Relaxed structures from a DFT study of a neutral Sn atom on Si's site in H-covered Si(001)-2×1, strained by +1.5% in its plane

They can include metastable forms, forms that only their symmetry keeps from distorting, and reference structures, such as a clean host or a free molecule. Many lattices were held, and may come from another functional. Learned potentials proposed many of the starting structures, and made any amorphous part.

A slab (48 H, 223 Si and 1 Sn atoms), relaxed in r2SCAN+rVV10 with the first 64 atoms held:
272
Lattice="15.6054 0 0 0 15.6054 0 0 0 32.5" pbc="T T F"
H 1.144 1.951 6
H 2.758 1.951 6
H 5.045 1.951 6
H 6.659 1.951 6
H 8.946 1.951 6
H 10.56 1.951 6
H 12.848 1.951 6
H 14.462 1.951 6
H 1.144 5.852 6
H 2.758 5.852 6
H 5.045 5.852 6
H 6.659 5.852 6
H 8.946 5.852 6
H 10.56 5.852 6
H 12.848 5.852 6
H 14.462 5.852 6
H 1.144 9.753 6
H 2.758 9.753 6
H 5.045 9.753 6
H 6.659 9.753 6
H 8.946 9.753 6
H 10.56 9.753 6
H 12.848 9.753 6
H 14.462 9.753 6
H 1.144 13.655 6
H 2.758 13.655 6
H 5.045 13.655 6
H 6.659 13.655 6
H 8.946 13.655 6
H 10.56 13.655 6
H 12.848 13.655 6
H 14.462 13.655 6
Si 0 1.951 6.955
Si 3.901 1.951 6.955
Si 7.803 1.951 6.955
Si 11.704 1.951 6.955
Si 0 5.852 6.955
Si 3.901 5.852 6.955
Si 7.803 5.852 6.955
Si 11.704 5.852 6.955
Si 0 9.753 6.955
Si 3.901 9.753 6.955
Si 7.803 9.753 6.955
Si 11.704 9.753 6.955
Si 0 13.655 6.955
Si 3.901 13.655 6.955
Si 7.803 13.655 6.955
Si 11.704 13.655 6.955
Si 0 0 8.3
Si 3.901 0 8.3
Si 7.803 0 8.3
Si 11.704 0 8.3
Si 0 3.901 8.3
Si 3.901 3.901 8.3
Si 7.803 3.901 8.3
Si 11.704 3.901 8.3
Si 0 7.803 8.3
Si 3.901 7.803 8.3
Si 7.803 7.803 8.3
Si 11.704 7.803 8.3
Si 0 11.704 8.3
Si 3.901 11.704 8.3
Si 7.803 11.704 8.3
Si 11.704 11.704 8.3
Si 1.951 0.002 9.636
Si 5.852 0 9.645
Si 9.753 0 9.638
Si 13.655 0 9.645
Si 1.951 3.902 9.637
Si 5.852 3.901 9.645
Si 9.753 3.901 9.638
Si 13.655 3.901 9.645
Si 1.951 7.803 9.637
Si 5.852 7.803 9.645
Si 9.753 7.802 9.639
Si 13.655 7.803 9.645
Si 1.951 11.702 9.636
Si 5.852 11.704 9.645
Si 9.753 11.703 9.638
Si 13.655 11.704 9.645
Si 1.951 1.953 10.977
Si 5.852 1.951 10.99
Si 9.754 1.95 10.978
Si 13.655 1.951 10.991
Si 1.951 5.852 10.977
Si 5.852 5.852 10.99
Si 9.753 5.851 10.978
Si 13.655 5.852 10.99
Si 1.951 9.752 10.977
Si 5.852 9.753 10.99
Si 9.753 9.753 10.978
Si 13.655 9.753 10.99
Si 1.95 13.655 10.969
Si 5.851 13.655 10.99
Si 9.753 13.654 10.976
Si 13.655 13.655 10.99
Si 7.81 1.95 12.325
Si 0.009 1.951 12.326
Si 3.894 1.952 12.326
Si 11.697 1.95 12.326
Si 0.008 5.852 12.325
Si 3.893 5.852 12.325
Si 7.81 5.851 12.325
Si 11.697 5.851 12.326
Si 0.008 9.752 12.326
Si 3.893 9.752 12.325
Si 7.81 9.753 12.325
Si 11.697 9.753 12.326
Si 0.012 13.655 12.32
Si 3.889 13.655 12.32
Si 7.81 13.654 12.324
Si 11.696 13.655 12.325
Si 7.812 -0.001 13.667
Si 11.695 -0.001 13.667
Si 0.011 3.902 13.669
Si 3.891 3.903 13.668
Si 7.813 3.901 13.668
Si 11.695 3.901 13.668
Si 0.011 7.801 13.668
Si 3.89 7.801 13.668
Si 7.812 7.802 13.667
Si 11.695 7.803 13.667
Si 0.016 11.706 13.663
Si 3.886 11.707 13.662
Si 7.812 11.704 13.666
Si 11.695 11.705 13.667
Si 0.016 15.603 13.663
Si 3.886 15.603 13.663
Si 1.951 0.002 15.035
Si 9.753 0 15.031
Si 1.951 3.902 15.035
Si 5.852 3.901 14.987
Si 9.754 3.9 15.032
Si 13.656 3.901 14.988
Si 1.951 7.801 15.035
Si 5.851 7.803 14.987
Si 9.753 7.803 15.031
Si 13.655 7.802 14.987
Si 1.951 11.702 15.035
Si 5.846 11.71 14.978
Si 9.753 11.705 15.031
Si 13.661 11.71 14.978
Si 5.846 15.6 14.978
Si 13.661 15.599 14.979
Si 5.842 1.942 16.307
Si 13.665 1.941 16.307
Si 5.855 5.852 16.322
Si 13.654 5.852 16.322
Si 5.842 9.762 16.306
Si 13.665 9.762 16.307
Si 5.849 13.655 16.316
Si 13.658 13.654 16.317
Si 9.754 1.95 16.383
Si 1.951 1.954 16.39
Si 1.951 5.852 16.391
Si 9.754 5.852 16.382
Si 1.951 9.75 16.389
Si 9.754 9.754 16.382
Si 1.951 13.655 16.385
Si 9.753 13.655 16.383
Si 7.752 1.94 17.676
Si 11.755 1.939 17.677
Si 3.94 1.952 17.698
Si 15.568 1.952 17.698
Si 3.941 5.852 17.699
Si 7.772 5.852 17.697
Si 11.736 5.852 17.697
Si 15.567 5.852 17.7
Si 3.94 9.752 17.697
Si 7.752 9.765 17.675
Si 11.755 9.765 17.676
Si 15.567 9.752 17.698
Si 3.937 13.655 17.696
Si 7.764 13.656 17.69
Si 11.742 13.654 17.691
Si 15.57 13.655 17.696
Si 3.951 0 19.04
Si 7.751 -0.001 19.034
Si 15.555 0 19.039
Si 3.957 3.903 19.046
Si 7.735 3.883 19.017
Si 11.772 3.882 19.017
Si 15.55 3.903 19.046
Si 3.957 7.801 19.045
Si 7.736 7.823 19.016
Si 11.772 7.822 19.017
Si 15.55 7.801 19.045
Si 3.951 11.704 19.039
Si 7.751 11.707 19.033
Si 11.755 11.706 19.035
Si 15.556 11.703 19.039
Si 11.755 15.603 19.035
Si 9.754 3.763 20.19
Si 9.754 7.942 20.19
Si 1.95 0 20.276
Si 1.951 3.899 20.275
Si 1.951 7.804 20.273
Si 1.951 11.703 20.276
Si 9.753 11.726 20.27
Si 9.753 15.584 20.271
Si 5.854 0 20.484
Si 13.653 0 20.485
Si 5.859 3.904 20.501
Si 13.648 3.904 20.502
Si 5.859 7.8 20.5
Si 13.648 7.8 20.501
Si 5.854 11.705 20.483
Si 13.653 11.705 20.484
Si 1.951 1.95 21.578
Si 9.753 1.905 21.58
Si 1.951 5.852 21.569
Sn 9.755 5.853 21.608
Si 1.951 9.753 21.577
Si 9.754 9.799 21.581
Si 1.951 13.654 21.576
Si 9.753 13.655 21.575
Si 5.855 1.947 21.874
Si 13.652 1.947 21.874
Si 5.837 5.852 21.906
Si 13.672 5.852 21.907
Si 5.855 9.757 21.873
Si 13.653 9.757 21.874
Si 5.853 13.655 21.868
Si 13.654 13.655 21.868
Si 0.123 1.95 23.075
Si 3.779 1.95 23.074
Si 7.928 1.951 23.079
Si 11.578 1.951 23.079
Si 0.144 5.852 23.071
Si 3.759 5.852 23.07
Si 0.123 9.754 23.074
Si 3.779 9.754 23.073
Si 7.928 9.753 23.079
Si 11.579 9.753 23.079
Si 0.123 13.654 23.072
Si 3.779 13.654 23.071
Si 7.926 13.655 23.071
Si 11.58 13.655 23.071
Si 7.799 5.853 23.269
Si 11.709 5.852 23.269
Si 0.746 -0.001 24.269
Si 3.157 -0.001 24.269
Si 0.747 3.899 24.271
Si 3.156 3.899 24.27
Si 8.539 3.874 24.34
Si 10.967 3.873 24.34
Si 0.747 7.805 24.271
Si 3.156 7.805 24.271
Si 8.54 7.831 24.34
Si 10.968 7.831 24.34
Si 0.746 11.705 24.269
Si 3.157 11.705 24.268
Si 8.547 11.707 24.271
Si 10.959 11.707 24.271
Si 8.547 15.603 24.271
Si 10.959 15.603 24.271
H 0.227 3.904 25.67
H 3.676 3.904 25.669
H 0.227 7.801 25.67
H 3.677 7.801 25.67
H 0.231 11.705 25.67
H 3.672 11.705 25.67
H 8.032 11.709 25.672
H 11.474 11.71 25.672
H 0.231 15.603 25.67
H 3.672 15.603 25.67
H 8.032 15.6 25.672
H 11.474 15.6 25.672
H 8.065 3.748 25.751
H 11.441 3.748 25.751
H 8.066 7.957 25.751
H 11.442 7.957 25.751

A slab (48 H, 223 Si and 1 Sn atoms), relaxed in r2SCAN+rVV10 with the first 64 atoms held:
272
Lattice="15.6054 0 0 0 15.6054 0 0 0 32.5" pbc="T T F"
H 1.144 1.951 6
H 2.758 1.951 6
H 5.045 1.951 6
H 6.659 1.951 6
H 8.946 1.951 6
H 10.56 1.951 6
H 12.848 1.951 6
H 14.462 1.951 6
H 1.144 5.852 6
H 2.758 5.852 6
H 5.045 5.852 6
H 6.659 5.852 6
H 8.946 5.852 6
H 10.56 5.852 6
H 12.848 5.852 6
H 14.462 5.852 6
H 1.144 9.753 6
H 2.758 9.753 6
H 5.045 9.753 6
H 6.659 9.753 6
H 8.946 9.753 6
H 10.56 9.753 6
H 12.848 9.753 6
H 14.462 9.753 6
H 1.144 13.655 6
H 2.758 13.655 6
H 5.045 13.655 6
H 6.659 13.655 6
H 8.946 13.655 6
H 10.56 13.655 6
H 12.848 13.655 6
H 14.462 13.655 6
Si 0 1.951 6.955
Si 3.901 1.951 6.955
Si 7.803 1.951 6.955
Si 11.704 1.951 6.955
Si 0 5.852 6.955
Si 3.901 5.852 6.955
Si 7.803 5.852 6.955
Si 11.704 5.852 6.955
Si 0 9.753 6.955
Si 3.901 9.753 6.955
Si 7.803 9.753 6.955
Si 11.704 9.753 6.955
Si 0 13.655 6.955
Si 3.901 13.655 6.955
Si 7.803 13.655 6.955
Si 11.704 13.655 6.955
Si 0 0 8.3
Si 3.901 0 8.3
Si 7.803 0 8.3
Si 11.704 0 8.3
Si 0 3.901 8.3
Si 3.901 3.901 8.3
Si 7.803 3.901 8.3
Si 11.704 3.901 8.3
Si 0 7.803 8.3
Si 3.901 7.803 8.3
Si 7.803 7.803 8.3
Si 11.704 7.803 8.3
Si 0 11.704 8.3
Si 3.901 11.704 8.3
Si 7.803 11.704 8.3
Si 11.704 11.704 8.3
Si 1.951 0 9.638
Si 5.852 0.001 9.644
Si 9.753 0 9.638
Si 13.655 0 9.64
Si 1.951 3.901 9.638
Si 5.852 3.902 9.645
Si 9.753 3.901 9.638
Si 13.655 3.901 9.644
Si 1.951 7.803 9.639
Si 5.852 7.803 9.645
Si 9.753 7.803 9.639
Si 13.655 7.803 9.644
Si 1.951 11.705 9.638
Si 5.852 11.705 9.645
Si 9.753 11.704 9.638
Si 13.655 11.704 9.644
Si 9.753 1.95 10.978
Si 13.655 1.947 10.985
Si 1.952 1.95 10.978
Si 5.852 1.95 10.99
Si 1.951 5.852 10.978
Si 5.852 5.853 10.99
Si 9.753 5.852 10.978
Si 13.655 5.852 10.989
Si 1.952 9.754 10.978
Si 5.852 9.754 10.99
Si 9.752 9.753 10.978
Si 13.655 9.753 10.988
Si 1.951 13.656 10.978
Si 5.852 13.656 10.99
Si 9.753 13.655 10.978
Si 13.655 13.658 10.985
Si 0.005 1.946 12.32
Si 7.809 1.95 12.326
Si 11.699 1.946 12.32
Si 3.895 1.95 12.326
Si 0.006 5.851 12.324
Si 3.894 5.852 12.326
Si 7.81 5.851 12.326
Si 11.697 5.851 12.324
Si 0.007 9.754 12.324
Si 3.895 9.754 12.326
Si 7.809 9.753 12.326
Si 11.697 9.754 12.324
Si 0.005 13.659 12.321
Si 3.895 13.657 12.326
Si 7.809 13.655 12.326
Si 11.7 13.659 12.321
Si 0.011 0 13.668
Si 3.892 0.001 13.67
Si 7.813 0 13.669
Si 11.694 0 13.668
Si 0.005 3.895 13.658
Si 3.891 3.901 13.667
Si 7.813 3.9 13.667
Si 11.699 3.896 13.659
Si 0.009 7.803 13.665
Si 3.89 7.803 13.668
Si 7.813 7.802 13.668
Si 11.695 7.803 13.666
Si 0.005 11.71 13.659
Si 3.892 11.706 13.667
Si 7.813 11.705 13.667
Si 11.699 11.71 13.659
Si 1.952 0 15.034
Si 5.853 0 14.99
Si 9.753 0 15.034
Si 13.655 0 14.987
Si 1.942 3.891 15.018
Si 5.852 3.902 14.989
Si 9.762 3.891 15.019
Si 13.655 3.9 14.984
Si 1.948 7.803 15.03
Si 5.852 7.802 14.987
Si 9.755 7.803 15.03
Si 13.654 7.803 14.987
Si 1.943 11.715 15.019
Si 5.853 11.703 14.989
Si 9.762 11.714 15.019
Si 13.655 11.706 14.985
Si 5.854 1.951 16.323
Si 13.656 1.951 16.319
Si 5.851 5.854 16.321
Si 13.654 5.851 16.318
Si 5.852 9.751 16.321
Si 13.655 9.755 16.319
Si 5.854 13.653 16.323
Si 13.656 13.655 16.319
Si 1.953 1.951 16.385
Si 9.753 1.951 16.385
Si 1.936 5.837 16.364
Si 9.767 5.837 16.364
Si 1.936 9.769 16.365
Si 9.767 9.768 16.364
Si 1.954 13.655 16.385
Si 9.753 13.654 16.385
Si 3.939 1.951 17.7
Si 7.767 1.951 17.7
Si 11.739 1.952 17.694
Si 15.572 1.952 17.693
Si 3.913 5.832 17.669
Si 7.789 5.831 17.67
Si 11.741 5.852 17.694
Si 15.568 5.852 17.694
Si 3.914 9.773 17.67
Si 7.789 9.772 17.67
Si 11.741 9.754 17.694
Si 15.568 9.754 17.695
Si 3.94 13.653 17.7
Si 7.768 13.653 17.701
Si 11.74 13.654 17.694
Si 15.572 13.654 17.693
Si 3.821 7.803 18.949
Si 7.882 7.801 18.949
Si 3.953 0 19.044
Si 7.752 -0.001 19.044
Si 11.75 0 19.033
Si 15.559 0 19.033
Si 3.951 3.903 19.047
Si 7.754 3.901 19.048
Si 11.753 3.903 19.038
Si 15.556 3.903 19.038
Si 11.769 7.803 19.042
Si 15.54 7.803 19.042
Si 3.952 11.703 19.048
Si 7.754 11.702 19.048
Si 11.753 11.704 19.039
Si 15.557 11.704 19.038
Si 1.95 0 20.278
Si 1.949 3.901 20.28
Si 9.756 3.899 20.281
Si 1.915 7.803 20.289
Si 9.79 7.801 20.29
Si 1.949 11.705 20.28
Si 9.755 11.704 20.281
Si 9.754 15.604 20.279
Si 5.853 -0.001 20.497
Si 5.853 3.865 20.503
Si 13.655 3.901 20.483
Sn 5.851 7.802 20.52
Si 13.655 7.802 20.486
Si 5.852 11.739 20.505
Si 13.655 11.702 20.483
Si 13.655 15.603 20.47
Si 9.756 1.949 21.583
Si 1.949 1.95 21.581
Si 1.958 5.845 21.591
Si 9.748 5.844 21.592
Si 1.957 9.761 21.592
Si 9.747 9.759 21.592
Si 1.947 13.655 21.582
Si 9.754 13.654 21.583
Si 5.852 1.932 21.887
Si 13.654 1.943 21.855
Si 13.655 5.852 21.87
Si 13.654 9.752 21.87
Si 5.851 13.672 21.888
Si 13.654 13.659 21.856
Si 5.852 5.706 22.005
Si 5.852 9.897 22.005
Si 0.112 1.945 23.067
Si 3.768 1.95 23.088
Si 7.936 1.949 23.089
Si 11.592 1.944 23.069
Si 0.121 5.847 23.08
Si 3.757 5.818 23.132
Si 7.949 5.818 23.132
Si 11.584 5.847 23.082
Si 0.12 9.757 23.081
Si 3.756 9.787 23.133
Si 7.948 9.787 23.133
Si 11.583 9.757 23.081
Si 0.112 13.659 23.069
Si 3.767 13.655 23.089
Si 7.935 13.655 23.09
Si 11.591 13.659 23.069
Si 0.731 0 24.27
Si 3.142 0 24.278
Si 8.561 0 24.279
Si 10.972 -0.001 24.271
Si 0.707 3.887 24.282
Si 3.112 3.875 24.315
Si 8.592 3.876 24.315
Si 10.997 3.888 24.283
Si 0.74 7.802 24.276
Si 3.154 7.802 24.293
Si 8.55 7.803 24.294
Si 10.964 7.803 24.276
Si 0.707 11.717 24.284
Si 3.111 11.729 24.315
Si 8.591 11.729 24.317
Si 10.996 11.716 24.284
H 0.209 0.001 25.669
H 3.65 0.001 25.682
H 0.164 3.881 25.672
H 3.619 3.855 25.719
H 8.085 3.855 25.719
H 11.539 3.882 25.673
H 0.222 7.801 25.676
H 3.651 7.803 25.701
H 8.052 7.8 25.701
H 11.482 7.801 25.677
H 0.165 11.72 25.675
H 3.618 11.747 25.719
H 8.084 11.747 25.721
H 11.538 11.721 25.676
H 8.052 15.604 25.683
H 11.493 15.603 25.67

A slab (48 H, 223 Si and 1 Sn atoms), relaxed in r2SCAN+rVV10 with the first 64 atoms held:
272
Lattice="15.6054 0 0 0 15.6054 0 0 0 32.5" pbc="T T F"
H 1.144 1.951 6
H 2.758 1.951 6
H 5.045 1.951 6
H 6.659 1.951 6
H 8.946 1.951 6
H 10.56 1.951 6
H 12.848 1.951 6
H 14.462 1.951 6
H 1.144 5.852 6
H 2.758 5.852 6
H 5.045 5.852 6
H 6.659 5.852 6
H 8.946 5.852 6
H 10.56 5.852 6
H 12.848 5.852 6
H 14.462 5.852 6
H 1.144 9.753 6
H 2.758 9.753 6
H 5.045 9.753 6
H 6.659 9.753 6
H 8.946 9.753 6
H 10.56 9.753 6
H 12.848 9.753 6
H 14.462 9.753 6
H 1.144 13.655 6
H 2.758 13.655 6
H 5.045 13.655 6
H 6.659 13.655 6
H 8.946 13.655 6
H 10.56 13.655 6
H 12.848 13.655 6
H 14.462 13.655 6
Si 0 1.951 6.955
Si 3.901 1.951 6.955
Si 7.803 1.951 6.955
Si 11.704 1.951 6.955
Si 0 5.852 6.955
Si 3.901 5.852 6.955
Si 7.803 5.852 6.955
Si 11.704 5.852 6.955
Si 0 9.753 6.955
Si 3.901 9.753 6.955
Si 7.803 9.753 6.955
Si 11.704 9.753 6.955
Si 0 13.655 6.955
Si 3.901 13.655 6.955
Si 7.803 13.655 6.955
Si 11.704 13.655 6.955
Si 0 0 8.3
Si 3.901 0 8.3
Si 7.803 0 8.3
Si 11.704 0 8.3
Si 0 3.901 8.3
Si 3.901 3.901 8.3
Si 7.803 3.901 8.3
Si 11.704 3.901 8.3
Si 0 7.803 8.3
Si 3.901 7.803 8.3
Si 7.803 7.803 8.3
Si 11.704 7.803 8.3
Si 0 11.704 8.3
Si 3.901 11.704 8.3
Si 7.803 11.704 8.3
Si 11.704 11.704 8.3
Si 1.951 0.001 9.632
Si 5.852 0 9.645
Si 9.753 0 9.638
Si 13.654 0 9.645
Si 1.951 3.901 9.637
Si 5.852 3.901 9.645
Si 9.753 3.901 9.639
Si 13.655 3.901 9.645
Si 1.951 7.803 9.637
Si 5.852 7.802 9.645
Si 9.753 7.802 9.639
Si 13.655 7.802 9.645
Si 1.951 11.705 9.637
Si 5.852 11.704 9.645
Si 9.753 11.704 9.639
Si 13.655 11.705 9.645
Si 1.951 1.947 10.971
Si 9.753 1.95 10.978
Si 5.852 1.95 10.991
Si 13.655 1.95 10.991
Si 1.951 5.853 10.975
Si 5.852 5.851 10.991
Si 9.753 5.852 10.98
Si 13.655 5.851 10.991
Si 1.951 9.754 10.975
Si 5.852 9.753 10.991
Si 9.753 9.753 10.979
Si 13.655 9.754 10.99
Si 1.95 13.66 10.971
Si 5.852 13.655 10.991
Si 9.753 13.655 10.978
Si 13.654 13.655 10.991
Si 0.011 1.946 12.321
Si 3.89 1.946 12.321
Si 7.811 1.95 12.327
Si 11.696 1.95 12.327
Si 0.009 5.851 12.324
Si 3.892 5.851 12.325
Si 7.809 5.851 12.328
Si 11.697 5.852 12.327
Si 0.009 9.754 12.324
Si 3.892 9.755 12.325
Si 7.809 9.753 12.327
Si 11.697 9.754 12.327
Si 0.011 13.659 12.32
Si 3.89 13.659 12.32
Si 7.811 13.655 12.327
Si 11.696 13.655 12.327
Si 0.011 -0.001 13.668
Si 3.89 0 13.668
Si 7.813 0 13.67
Si 11.694 0 13.67
Si 0.017 3.895 13.659
Si 3.884 3.895 13.659
Si 7.813 3.9 13.669
Si 11.694 3.901 13.669
Si 0.013 7.803 13.666
Si 3.889 7.803 13.666
Si 7.811 7.802 13.669
Si 11.696 7.803 13.668
Si 0.017 11.71 13.659
Si 3.883 11.711 13.659
Si 7.813 11.704 13.669
Si 11.694 11.705 13.669
Si 1.951 0 15.034
Si 5.851 0 14.988
Si 9.753 0 15.035
Si 13.656 0 14.988
Si 1.951 3.899 15.033
Si 5.842 3.891 14.974
Si 9.754 3.904 15.037
Si 13.665 3.89 14.973
Si 1.951 7.803 15.034
Si 5.849 7.803 14.987
Si 9.754 7.803 15.031
Si 13.659 7.803 14.986
Si 1.95 11.706 15.033
Si 5.842 11.715 14.973
Si 9.753 11.702 15.037
Si 13.665 11.715 14.973
Si 13.657 1.95 16.319
Si 5.85 1.95 16.319
Si 5.836 5.836 16.3
Si 13.671 5.836 16.299
Si 5.836 9.77 16.3
Si 13.671 9.77 16.3
Si 5.85 13.656 16.319
Si 13.657 13.655 16.32
Si 1.951 1.95 16.387
Si 9.753 1.952 16.388
Si 1.95 5.851 16.386
Si 9.754 5.858 16.39
Si 9.754 9.747 16.389
Si 1.951 9.755 16.386
Si 1.95 13.655 16.387
Si 9.754 13.654 16.388
Si 3.937 1.95 17.697
Si 7.765 1.952 17.696
Si 11.742 1.952 17.696
Si 15.57 1.95 17.697
Si 7.742 5.836 17.671
Si 11.765 5.837 17.671
Si 3.936 5.851 17.697
Si 15.57 5.851 17.697
Si 3.936 9.755 17.697
Si 7.743 9.771 17.671
Si 11.765 9.771 17.67
Si 15.571 9.756 17.697
Si 3.937 13.655 17.697
Si 7.765 13.654 17.696
Si 11.742 13.654 17.696
Si 15.569 13.656 17.698
Si 3.952 0 19.041
Si 7.753 0 19.039
Si 11.755 0.001 19.039
Si 15.555 0.001 19.041
Si 3.951 3.9 19.04
Si 7.751 3.902 19.043
Si 11.758 3.903 19.042
Si 15.556 3.901 19.04
Si 3.936 7.803 19.044
Si 7.601 7.803 18.954
Si 11.907 7.804 18.954
Si 15.572 7.803 19.044
Si 3.951 11.705 19.041
Si 7.751 11.704 19.043
Si 11.757 11.705 19.043
Si 15.557 11.705 19.041
Si 1.951 0.001 20.277
Si 9.754 0.001 20.276
Si 1.951 3.9 20.277
Si 9.754 3.859 20.279
Si 1.951 7.803 20.279
Sn 9.754 7.805 20.274
Si 1.951 11.705 20.278
Si 9.754 11.749 20.28
Si 5.854 0 20.488
Si 13.654 0 20.489
Si 5.851 3.898 20.489
Si 13.657 3.897 20.489
Si 5.813 7.803 20.501
Si 13.695 7.803 20.501
Si 5.851 11.708 20.489
Si 13.657 11.708 20.489
Si 9.754 1.93 21.583
Si 1.951 1.95 21.579
Si 1.951 5.851 21.579
Si 1.951 9.754 21.579
Si 1.951 13.656 21.579
Si 9.754 13.678 21.585
Si 9.754 5.71 21.681
Si 9.754 9.899 21.682
Si 5.854 1.949 21.875
Si 13.653 1.949 21.876
Si 5.855 5.842 21.881
Si 13.653 5.842 21.882
Si 5.856 9.764 21.882
Si 13.653 9.764 21.883
Si 5.855 13.657 21.875
Si 13.653 13.656 21.876
Si 0.124 1.949 23.078
Si 11.579 1.95 23.083
Si 3.778 1.95 23.077
Si 7.928 1.95 23.083
Si 0.125 5.849 23.078
Si 3.777 5.849 23.078
Si 7.909 5.819 23.134
Si 11.599 5.819 23.135
Si 0.126 9.757 23.079
Si 3.778 9.756 23.078
Si 7.91 9.789 23.135
Si 11.599 9.789 23.135
Si 0.124 13.655 23.077
Si 3.779 13.656 23.076
Si 7.928 13.658 23.084
Si 11.58 13.658 23.085
Si 0.747 -0.001 24.274
Si 3.157 0 24.273
Si 8.547 0.002 24.279
Si 10.96 0.002 24.279
Si 0.746 3.899 24.275
Si 3.156 3.899 24.275
Si 8.543 3.874 24.332
Si 10.964 3.873 24.332
Si 0.746 7.802 24.272
Si 3.158 7.803 24.272
Si 8.549 7.804 24.276
Si 10.96 7.804 24.276
Si 0.748 11.706 24.276
Si 3.158 11.706 24.274
Si 8.543 11.734 24.333
Si 10.965 11.734 24.333
H 0.231 0 25.675
H 3.673 0 25.674
H 8.031 0.002 25.68
H 11.475 0.002 25.681
H 8.032 3.808 25.733
H 11.474 3.808 25.734
H 0.23 3.899 25.676
H 3.673 3.899 25.676
H 0.232 7.802 25.673
H 3.672 7.803 25.673
H 8.054 7.803 25.685
H 11.454 7.803 25.685
H 0.232 11.707 25.676
H 3.674 11.708 25.675
H 8.033 11.799 25.735
H 11.475 11.799 25.735
